Relaxed point defects in K2SnSe2 (P21/c)

Each is one defect in a periodic cell, named by the atoms that it adds and removes. Nearby atoms may have rearranged, and its site needn't be the most stable one. Unless it was free, the lattice is the bulk crystal's, which may come from another functional.

Sb in place of one Se atom (K24SbSe23Sn12, charge +1), loosely relaxed in r2SCAN+rVV10:
60
Lattice="2.1859 8.212 -7.8397 10.5392 -8.212 -0.1267 -8.3533 -8.212 -7.7131" pbc="T T T"
Se -1.732 -0.339 -13.947
Se 2.37 -7.764 -13.835
Se -1.136 -4.451 -13.329
Sn -3.421 -5.251 -12.205
K 2.869 -10.312 -11.826
K 2.978 -2.197 -11.841
K -0.041 -7.033 -11.635
K -3.936 -1.072 -11.585
K 0.042 1.094 -11.613
K 3.796 -6.035 -11.5
Sn -0.517 -2.883 -11.243
Sb 7.03 -4.824 -10.786
Se 1.332 -4.429 -10.063
Se -2.77 -3.732 -10.082
Se 1.249 -12.599 -10.002
Se 1.094 3.814 -9.991
Se 4.212 -0.256 -9.557
Se 4.193 -8.561 -9.427
Se -2.099 -8.258 -9.36
Se 8.357 0.122 -9.381
Se -2.421 0.953 -9.385
Sn -4.387 -7.125 -8.392
Sn 6.119 1.185 -8.321
Sn 5.863 -6.977 -8.041
K -1.017 -5.488 -7.984
K 5.456 -2.901 -7.968
K 1.763 -1.86 -8.043
K 1.719 6.371 -7.972
K 1.846 -10.173 -7.859
K 5.537 5.282 -7.942
K -1.176 -13.482 -7.802
K -4.901 -2.923 -7.803
K 2.508 -14.478 -7.719
K 2.503 -6.241 -7.658
K 9.577 -5.018 -7.663
K 2.655 2.016 -7.656
Sn -1.564 -0.884 -7.506
Sn -1.59 -9.53 -7.072
Sn 8.873 -1.221 -7.114
Se 6.791 -8.696 -6.202
Se 6.542 -0.366 -6.162
Se 0.225 0.459 -6.075
Se 0.254 -7.902 -6.007
Se -2.954 -4.526 -5.689
Se 7.149 -4.493 -5.714
Se 2.99 -3.679 -5.69
Se 3.098 4.569 -5.64
Sn -5.265 -5.801 -5.504
Se 3.448 -11.864 -5.299
Sn 4.85 -5.313 -4.67
K 0.44 -2.173 -4.128
K 4.419 -9.04 -4.019
K 4.291 -1.179 -3.986
K 8.271 -6.978 -3.894
K 1.446 -5.916 -3.718
K 1.539 2.266 -3.711
Sn 7.699 -2.911 -3.568
Sn -3.163 -3.162 -3.366
Se 5.456 -3.898 -2.479
Se 1.96 -0.341 -1.738

Sb in place of one Se atom (K24SbSe23Sn12, atomic moments summing to 0.5 μB), loosely relaxed in r2SCAN+rVV10:
60
Lattice="2.1859 8.212 -7.8397 10.5392 -8.212 -0.1267 -8.3533 -8.212 -7.7131" pbc="T T T"
Se 2.355 -7.773 -13.866
Se -1.701 -0.44 -13.936
Se -1.1 -4.452 -13.322
Sn -3.396 2.671 -12.932
Sn -3.395 -5.266 -12.223
K 2.902 -2.193 -11.979
K 2.901 -10.321 -11.894
K -0.019 1.132 -11.659
K -0.012 -7.043 -11.629
K -3.925 -1.059 -11.639
K 3.901 -5.909 -11.545
Sn -0.537 -2.889 -11.211
Sb 7.316 -4.572 -10.316
Se 1.258 -12.641 -10.115
Se 1.338 -4.441 -10.058
Se -2.816 -3.729 -10.096
Se 1.265 3.704 -9.956
Se 4.214 -8.497 -9.552
Se 4.212 -0.365 -9.599
Se 8.341 0.164 -9.453
Se -2.232 -7.905 -9.359
Se -2.294 0.698 -9.292
Sn 6.086 1.174 -8.435
K 1.741 -10.076 -8.106
Sn -4.507 -7.041 -8.137
Sn 5.949 -6.992 -8.112
K 5.525 -11.142 -7.996
K 1.766 -1.904 -8.028
K 1.71 6.343 -7.997
K 5.497 5.252 -7.933
K -1.137 -13.456 -7.815
K -1.041 -5.275 -7.849
K 5.426 -2.903 -7.849
K 2.494 -14.457 -7.744
K 2.573 -6.253 -7.667
K 2.681 1.898 -7.629
K -0.927 3.087 -7.52
Sn -1.598 -1.113 -7.357
Sn -1.62 -9.438 -7.269
Sn 8.852 -1.194 -7.183
Se 6.715 -8.744 -6.193
Se 6.533 -0.289 -6.212
Se 0.206 -7.847 -6.091
Se 0.236 0.359 -6.04
Se 3.11 -11.873 -5.835
Se 7.154 -4.529 -5.665
Se 3.089 4.518 -5.667
Se -3.183 -4.48 -5.604
Se 3.022 -3.708 -5.632
Sn 4.873 -5.322 -4.537
K 4.425 -9.413 -4.005
K 0.531 -2.201 -4.04
K 8.3 -7.08 -3.935
K 4.314 -1.101 -3.943
K 1.49 -6.026 -3.742
K 1.562 2.215 -3.713
Sn 7.747 -2.912 -3.598
Sn -2.972 -3.151 -3.244
Se 5.496 -3.778 -2.433
Se 1.961 -0.323 -1.676

Sb in place of one Se atom (K24SbSe23Sn12, charge -1), relaxed in r2SCAN+rVV10:
60
Lattice="2.1859 8.212 -7.8397 10.5392 -8.212 -0.1267 -8.3533 -8.212 -7.7131" pbc="T T T"
Se 2.353 -7.802 -13.932
Se -1.681 -0.433 -13.935
Se -1.074 -4.495 -13.343
Sn 7.055 -5.457 -13.013
Sn -3.375 -5.307 -12.266
K 2.888 -2.144 -11.994
K 2.913 -10.322 -11.943
K -3.907 -1.05 -11.665
K 0.025 -7.069 -11.637
K 3.889 -5.836 -11.597
K -0.145 1.196 -11.605
Sn -0.552 -2.901 -11.232
Sb 7.254 -4.473 -10.32
Se 1.286 -12.601 -10.116
Se -2.83 -3.781 -10.133
Se 1.338 -4.423 -10.042
Se 1.271 3.671 -9.956
Se 4.26 -8.423 -9.65
Se 4.163 -0.345 -9.564
Se 8.286 0.316 -9.503
Se -2.231 -7.848 -9.352
Se -2.114 0.131 -9.159
Sn 6.027 1.204 -8.395
Sn 6.176 -6.965 -8.293
K 1.746 -9.969 -8.198
Sn -4.525 -7.001 -8.092
K 5.544 -11.026 -8.004
K 1.698 -1.865 -8.005
K 1.718 6.283 -8.013
K 5.41 -2.905 -7.862
K 5.52 5.252 -7.917
K 2.507 -14.467 -7.761
K -1.078 -13.402 -7.811
K -1.044 -5.221 -7.806
K 2.696 -6.249 -7.667
K -1.035 2.873 -7.665
K 2.629 1.904 -7.6
Sn -1.596 -9.388 -7.283
Sn 8.851 -1.174 -7.345
Sn -1.616 -1.318 -6.959
Se 6.564 -0.315 -6.239
Se 6.663 -8.66 -6.09
Se 0.218 -7.785 -6.107
Se 3.012 -11.832 -5.979
Se 0.275 0.372 -5.92
Se 7.192 -4.486 -5.653
Se 3.122 4.518 -5.667
Se -3.266 -4.451 -5.607
Se 3.036 -3.699 -5.628
Sn 4.912 -5.301 -4.526
K 4.382 -9.503 -3.963
K 0.548 -2.233 -3.998
K 4.319 -1.075 -3.95
K 8.341 -7.046 -3.912
K 1.497 -6.025 -3.732
K 1.604 2.234 -3.661
Sn 7.762 -2.878 -3.581
Sn -3.016 -3.137 -3.216
Se 5.51 -3.737 -2.416
Se 1.979 -0.333 -1.646

Sb in place of one Se atom (K24SbSe23Sn12, charge +3), loosely relaxed in r2SCAN+rVV10:
60
Lattice="2.1859 8.212 -7.8397 10.5392 -8.212 -0.1267 -8.3533 -8.212 -7.7131" pbc="T T T"
Se 2.31 -7.916 -13.966
Se -1.703 -0.34 -13.876
Se -1.085 -4.338 -13.195
Sn -3.32 -5.255 -12.06
K 2.773 -2.25 -12.05
K 2.91 -10.357 -11.88
K -0.08 -7.085 -11.687
K -3.936 -1.148 -11.674
K 0.205 1.137 -11.679
K 3.655 -5.985 -11.636
Sn -0.55 -2.846 -11.037
Sb 7.592 -4.807 -10.456
Se 1.235 -12.596 -10.187
Sn 9.921 -2.852 -10.179
Se 1.26 -4.489 -9.982
Se -2.85 -3.652 -9.92
Se 4.268 -0.463 -9.767
Se 1.388 3.713 -9.732
Se -2.228 0.951 -9.618
Se 4.228 -8.46 -9.549
Se -2.32 -7.768 -9.329
Sn 6.089 1.137 -8.648
K 1.659 -10.059 -8.171
Sn 5.941 -6.986 -8.239
Sn -4.568 -7.06 -8.119
K 1.872 -1.938 -8.088
K 2.233 -14.552 -7.989
K 5.398 -11.12 -7.988
K 5.413 -2.917 -7.916
K 5.57 5.218 -7.89
K -1.256 -13.473 -7.798
K 2.015 6.34 -7.761
K -1.104 -5.253 -7.721
K 2.532 -6.231 -7.638
Sn -1.487 -0.884 -7.566
Sn 8.872 -1.181 -7.488
K 2.87 1.772 -7.517
Sn -1.66 -9.375 -7.287
K -0.742 3.026 -7.251
Se 6.824 -8.659 -6.379
Se 6.608 -0.287 -6.426
Se 0.199 -7.837 -6.11
Se 0.3 0.222 -6.024
Se 2.929 -12.027 -5.907
Se 7.206 -4.394 -5.732
Se 3.057 -3.692 -5.659
Sn 4.654 -13.967 -5.602
Se 3.139 4.418 -5.559
Se -3.776 -4.258 -4.697
Sn 4.932 -5.282 -4.615
K 4.394 -9.387 -4.273
K 8.32 -6.97 -4.034
K 4.417 -1.093 -4.01
K 0.657 -2.264 -3.942
K 1.588 -6.024 -3.73
K 1.587 2.218 -3.693
Sn 7.714 -2.847 -3.578
Se 5.478 -3.793 -2.462
Se 6.154 -8.026 -1.886
Se 2.019 -0.302 -1.687

Sb in place of one Se atom (K24SbSe23Sn12, charge +2, atomic moments summing to 0.6 μB), loosely relaxed in r2SCAN+rVV10:
60
Lattice="2.1859 8.212 -7.8397 10.5392 -8.212 -0.1267 -8.3533 -8.212 -7.7131" pbc="T T T"
Se 2.338 -7.778 -13.846
Se -1.195 -4.519 -13.355
Sn -3.456 -5.247 -12.132
K 2.875 -10.315 -11.786
K 2.941 -2.181 -11.844
K -0.086 -7.052 -11.64
K -3.935 -1.067 -11.582
K 0.069 1.128 -11.573
K 3.701 -6.067 -11.5
Sn -0.513 -2.895 -11.338
Sb 6.964 -4.874 -10.816
Se 1.305 -4.422 -10.095
Se -2.738 -3.683 -10.077
Se 1.221 -12.589 -9.961
Se 1.034 3.956 -9.959
Se 4.202 -0.196 -9.59
Se 8.47 -0.304 -9.497
Se 4.204 -8.541 -9.386
Se -2.417 0.928 -9.362
Se -2.076 -8.299 -9.333
Sn -4.348 -7.115 -8.456
Sn 6.292 1.035 -8.487
K 1.757 -1.858 -8.074
Sn 5.884 -6.991 -7.978
K -1.014 -5.473 -7.991
K 5.435 -2.909 -8.018
K 1.82 -10.147 -7.853
K 5.588 5.356 -7.915
K 1.75 6.428 -7.915
K -1.224 -13.581 -7.837
K -4.905 -2.906 -7.833
K 2.521 -14.465 -7.686
K 2.503 -6.204 -7.68
K 9.588 -5.055 -7.61
K 2.716 2.009 -7.604
Sn -1.565 -0.92 -7.483
Sn -1.589 -9.493 -6.992
Sn 8.894 -1.339 -7.01
Se 6.539 -0.384 -6.234
Se 6.807 -8.723 -6.139
Se -3.912 -8.448 -6.074
Se 0.233 0.455 -6.094
Se 0.271 -7.855 -5.981
Se 7.141 -4.46 -5.74
Se -2.893 -4.39 -5.667
Se 2.997 -3.642 -5.72
Sn -5.162 -5.764 -5.561
Se 3.099 4.569 -5.619
Se 3.433 -11.897 -5.213
Sn 4.844 -5.288 -4.718
K 4.284 -8.939 -4.165
K 0.488 -2.122 -4.135
K 4.325 -1.182 -3.995
K 8.253 -6.917 -3.892
K 1.442 -5.821 -3.725
K 1.501 2.276 -3.698
Sn 7.686 -2.913 -3.557
Sn -3.288 -3.266 -3.289
Se 5.452 -3.938 -2.487
Se 1.983 -0.325 -1.729
